Relaxed structures: Fm-3m SrF2(111) on Pnma Sr2Ge(100)

7 cells of SrF2(111) on 2 of Sr2Ge(100), with [12-3] along [010]; the film is strained by +2.3% and −4.8% in the plane and +1.4% along its normal. The learned potential PET-MAD placed the film on the substrate, for up to three pairs of terminations. DFT then relaxed up to 6 Å on each side of the interface, with the rest of the substrate held and the rest of the film rigid, and the same atoms of each slab alone.

The interface (84 F, 24 Ge and 90 Sr atoms), relaxed in r2SCAN+rVV10:
198
Lattice="-10.2805 0 0 -5.1402 -9.5694 0 0 0 57.6" pbc="T T F"
Sr -8.994 -1.841 6.681
Sr -3.854 -1.841 6.681
Sr -8.996 -5.787 7.164
Sr -3.856 -5.787 7.164
Ge -11.565 -3.706 7.912
Ge -6.424 -3.706 7.912
Ge -14.133 -8.588 8.385
Ge -8.993 -8.588 8.385
Sr -6.422 -0.573 9.036
Sr -1.282 -0.573 9.036
Sr -11.559 -6.454 10.012
Sr -6.419 -6.454 10.012
Sr -8.991 -3.097 10.374
Sr -3.851 -3.097 10.374
Sr -14.136 -8.824 11.539
Sr -8.996 -8.824 11.539
Ge -6.425 -0.974 12.24
Ge -1.285 -0.974 12.24
Ge -8.995 -5.759 12.298
Ge -3.855 -5.759 12.298
Sr -11.566 -4.032 13.064
Sr -6.425 -4.032 13.064
Sr -11.566 -7.893 14.146
Sr -6.425 -7.893 14.146
Sr -8.995 -1.677 14.447
Sr -3.855 -1.677 14.447
Sr -8.995 -5.537 15.529
Sr -3.855 -5.537 15.529
Ge -11.566 -3.81 16.295
Ge -6.425 -3.81 16.295
Ge -14.136 -8.595 16.353
Ge -8.995 -8.595 16.353
Sr -6.425 -0.753 17.119
Sr -1.285 -0.753 17.119
Sr -11.566 -6.461 18.201
Sr -6.425 -6.461 18.201
Sr -8.995 -3.108 18.502
Sr -3.855 -3.108 18.502
Sr -14.136 -8.817 19.584
Sr -8.995 -8.817 19.584
Ge -8.995 -5.759 20.408
Ge -3.855 -5.759 20.408
Ge -6.425 -0.974 20.351
Ge -1.285 -0.974 20.351
Sr -11.566 -4.032 21.174
Sr -6.425 -4.032 21.174
Sr -11.566 -7.893 22.256
Sr -6.425 -7.893 22.256
Sr -8.995 -1.677 22.558
Sr -3.855 -1.677 22.558
Sr -8.995 -5.537 23.639
Sr -3.855 -5.537 23.639
Ge -11.566 -3.81 24.406
Ge -6.425 -3.81 24.406
Ge -14.136 -8.595 24.463
Ge -8.995 -8.595 24.463
Sr -6.446 -0.778 25.22
Sr -1.276 -0.786 25.218
Sr -6.43 -6.504 26.231
Sr -11.572 -6.405 26.388
Sr -3.899 -3.159 26.729
Sr -8.999 -3.169 26.855
Sr -14.082 -8.983 27.724
Sr -9.054 -9.004 27.681
Ge -1.282 -0.932 28.336
Ge -6.429 -1.041 28.401
Ge -9.04 -5.866 28.835
Ge -3.855 -5.86 28.812
Sr -6.342 -3.912 29.57
Sr -11.741 -3.644 29.649
Sr -6.488 -7.714 29.797
Sr -11.502 -7.702 30.125
F -5.901 -3.977 32.023
F -2.032 -2.904 32.025
F -10.361 -9.115 32.063
F -6.505 -8.092 32.171
F -12.877 -6.979 32.251
F -8.727 -1.388 32.502
F -9.513 -5.424 32.65
Sr -4.326 -2.203 32.834
Sr -4.951 -6.303 32.981
Sr -0.686 -0.89 32.961
Sr -8.746 -7.628 33.126
Sr -8.056 -3.609 33.142
Sr -11.708 -5.027 33.248
Sr -12.442 -9.185 33.253
F -2.952 -0.417 33.806
F -14.699 -8.558 33.924
F -7.15 -5.849 33.941
F -3.695 -4.417 33.878
F -6.434 -1.81 33.949
F -10.35 -3.101 34.003
F -10.994 -7.293 34.107
F -4.257 -2.253 35.529
F -0.643 -0.867 35.53
F -8.663 -7.737 35.59
F -4.972 -6.345 35.551
F -7.968 -3.627 35.593
F -12.39 -9.151 35.664
F -11.663 -5 35.658
Sr -14.623 -8.618 36.444
Sr -7.233 -5.896 36.436
Sr -3.604 -4.5 36.449
Sr -2.856 -0.436 36.413
Sr -10.92 -7.27 36.506
Sr -10.2 -3.135 36.462
Sr -6.494 -1.812 36.457
F -10.224 -9.52 37.314
F -6.552 -8.153 37.314
F -13.161 -6.786 37.314
F -9.489 -5.419 37.314
F -5.818 -4.052 37.314
F -2.146 -2.685 37.314
F -8.755 -1.318 37.314
F -14.568 -8.642 38.962
F -10.897 -7.275 38.962
F -7.225 -5.908 38.962
F -3.553 -4.541 38.962
F -10.162 -3.174 38.962
F -6.491 -1.807 38.962
F -2.819 -0.44 38.962
Sr -10.193 -9.536 39.829
Sr -6.521 -8.169 39.829
Sr -13.13 -6.802 39.829
Sr -9.459 -5.435 39.829
Sr -5.787 -4.068 39.829
Sr -2.116 -2.701 39.829
Sr -8.725 -1.334 39.829
F -12.427 -9.065 40.695
F -8.755 -7.698 40.695
F -5.083 -6.331 40.695
F -11.692 -4.964 40.695
F -8.021 -3.596 40.695
F -4.349 -2.229 40.695
F -0.677 -0.862 40.695
F -10.162 -9.554 42.343
F -6.491 -8.187 42.343
F -13.1 -6.819 42.343
F -9.428 -5.452 42.343
F -5.756 -4.085 42.343
F -2.085 -2.718 42.343
F -8.694 -1.351 42.343
Sr -12.396 -9.081 43.21
Sr -8.725 -7.713 43.21
Sr -5.053 -6.346 43.21
Sr -11.662 -4.979 43.21
Sr -7.99 -3.612 43.21
Sr -4.319 -2.245 43.21
Sr -0.647 -0.878 43.21
F -14.63 -8.609 44.077
F -10.958 -7.242 44.077
F -7.286 -5.875 44.077
F -3.615 -4.508 44.077
F -10.224 -3.141 44.077
F -6.552 -1.774 44.077
F -2.88 -0.407 44.077
F -12.365 -9.098 45.725
F -8.694 -7.731 45.725
F -5.022 -6.364 45.725
F -11.631 -4.997 45.725
F -7.959 -3.63 45.725
F -4.288 -2.263 45.725
F -0.616 -0.895 45.725
Sr -14.604 -8.624 46.593
Sr -10.932 -7.257 46.593
Sr -7.261 -5.89 46.593
Sr -3.589 -4.523 46.593
Sr -10.198 -3.156 46.593
Sr -6.526 -1.789 46.593
Sr -2.855 -0.422 46.593
F -10.225 -9.518 47.465
F -6.553 -8.151 47.465
F -13.162 -6.784 47.465
F -9.49 -5.416 47.465
F -5.819 -4.049 47.465
F -2.147 -2.682 47.465
F -8.756 -1.315 47.465
F -14.552 -8.653 49.084
F -10.88 -7.287 49.084
F -7.209 -5.919 49.084
F -3.537 -4.552 49.084
F -10.146 -3.185 49.084
F -6.474 -1.818 49.084
F -2.803 -0.451 49.084
Sr -10.176 -9.55 49.959
Sr -6.505 -8.183 49.959
Sr -13.114 -6.816 49.959
Sr -9.442 -5.449 49.959
Sr -5.77 -4.082 49.959
Sr -2.099 -2.715 49.959
Sr -8.708 -1.347 49.959
F -12.396 -9.083 50.815
F -8.724 -7.716 50.815
F -5.053 -6.349 50.815
F -11.662 -4.982 50.815
F -7.99 -3.615 50.815
F -4.318 -2.248 50.815
F -0.647 -0.881 50.815

The strained slab of Fm-3m SrF2(111) alone (84 F and 42 Sr atoms), relaxed in r2SCAN+rVV10:
126
Lattice="-10.2805 0 0 -5.1402 -9.5694 0 0 0 32" pbc="T T F"
F -6.536 -8.214 6.706
F -13.144 -6.846 6.706
F -9.472 -5.479 6.706
F -5.801 -4.112 6.706
F -2.13 -2.744 6.706
F -8.739 -1.377 6.705
F -5.067 -0.012 6.706
Sr -12.431 -9.12 7.562
Sr -8.759 -7.752 7.564
Sr -5.087 -6.385 7.562
Sr -11.695 -5.017 7.563
Sr -8.023 -3.651 7.562
Sr -4.353 -2.283 7.562
Sr -0.681 -0.917 7.562
F -14.662 -8.645 8.435
F -10.992 -7.278 8.435
F -7.318 -5.911 8.434
F -3.647 -4.542 8.435
F -10.255 -3.176 8.436
F -6.585 -1.809 8.436
F -2.913 -0.442 8.435
F -12.382 -9.144 10.054
F -8.71 -7.776 10.054
F -5.039 -6.408 10.054
F -11.648 -5.042 10.053
F -7.975 -3.678 10.054
F -4.305 -2.308 10.054
F -0.633 -0.941 10.052
Sr -14.619 -8.668 10.926
Sr -10.947 -7.303 10.926
Sr -7.275 -5.934 10.926
Sr -3.603 -4.568 10.925
Sr -10.212 -3.201 10.926
Sr -6.542 -1.834 10.926
Sr -2.869 -0.468 10.925
F -10.243 -9.563 11.795
F -6.571 -8.196 11.795
F -13.18 -6.829 11.795
F -9.509 -5.462 11.795
F -5.837 -4.095 11.795
F -2.165 -2.727 11.795
F -8.774 -1.36 11.795
F -14.587 -8.684 13.443
F -10.916 -7.317 13.443
F -7.244 -5.95 13.443
F -3.573 -4.583 13.443
F -10.181 -3.216 13.443
F -6.51 -1.849 13.443
F -2.838 -0.482 13.443
Sr -6.541 -8.211 14.31
Sr -13.15 -6.844 14.31
Sr -9.478 -5.477 14.31
Sr -5.806 -4.11 14.31
Sr -2.135 -2.743 14.31
Sr -8.744 -1.376 14.31
Sr -5.072 -0.009 14.31
F -12.446 -9.107 15.176
F -8.774 -7.74 15.176
F -5.103 -6.373 15.176
F -11.712 -5.006 15.176
F -8.04 -3.639 15.176
F -4.368 -2.272 15.176
F -0.697 -0.905 15.176
F -6.51 -8.229 16.824
F -13.119 -6.862 16.824
F -9.447 -5.495 16.824
F -5.776 -4.128 16.824
F -2.104 -2.761 16.824
F -8.713 -1.393 16.824
F -5.041 -0.026 16.824
Sr -12.415 -9.123 17.691
Sr -8.744 -7.756 17.691
Sr -5.072 -6.389 17.691
Sr -11.681 -5.022 17.691
Sr -8.009 -3.655 17.691
Sr -4.338 -2.288 17.691
Sr -0.666 -0.92 17.691
F -14.649 -8.651 18.557
F -10.977 -7.284 18.557
F -7.306 -5.917 18.557
F -3.634 -4.55 18.557
F -10.243 -3.183 18.557
F -6.571 -1.816 18.557
F -2.9 -0.449 18.557
F -12.384 -9.14 20.205
F -8.713 -7.773 20.205
F -5.041 -6.406 20.205
F -11.65 -5.039 20.205
F -7.979 -3.672 20.205
F -4.307 -2.305 20.205
F -0.635 -0.938 20.205
Sr -14.623 -8.666 21.073
Sr -10.951 -7.299 21.073
Sr -7.28 -5.932 21.073
Sr -3.608 -4.565 21.073
Sr -10.217 -3.198 21.073
Sr -6.545 -1.831 21.073
Sr -2.874 -0.464 21.073
F -10.244 -9.56 21.946
F -6.572 -8.193 21.946
F -13.181 -6.826 21.946
F -9.51 -5.459 21.946
F -5.838 -4.092 21.946
F -2.166 -2.725 21.946
F -8.775 -1.358 21.946
F -14.571 -8.696 23.565
F -10.9 -7.329 23.565
F -7.228 -5.962 23.565
F -3.556 -4.595 23.565
F -10.165 -3.228 23.565
F -6.494 -1.861 23.565
F -2.822 -0.494 23.565
Sr -6.524 -8.225 24.439
Sr -13.133 -6.858 24.439
Sr -9.461 -5.491 24.439
Sr -5.79 -4.124 24.439
Sr -2.118 -2.757 24.439
Sr -8.727 -1.39 24.439
Sr -5.055 -0.023 24.439
F -12.415 -9.126 25.295
F -8.743 -7.759 25.295
F -5.072 -6.391 25.295
F -11.681 -5.024 25.295
F -8.009 -3.657 25.295
F -4.338 -2.29 25.295
F -0.666 -0.923 25.295
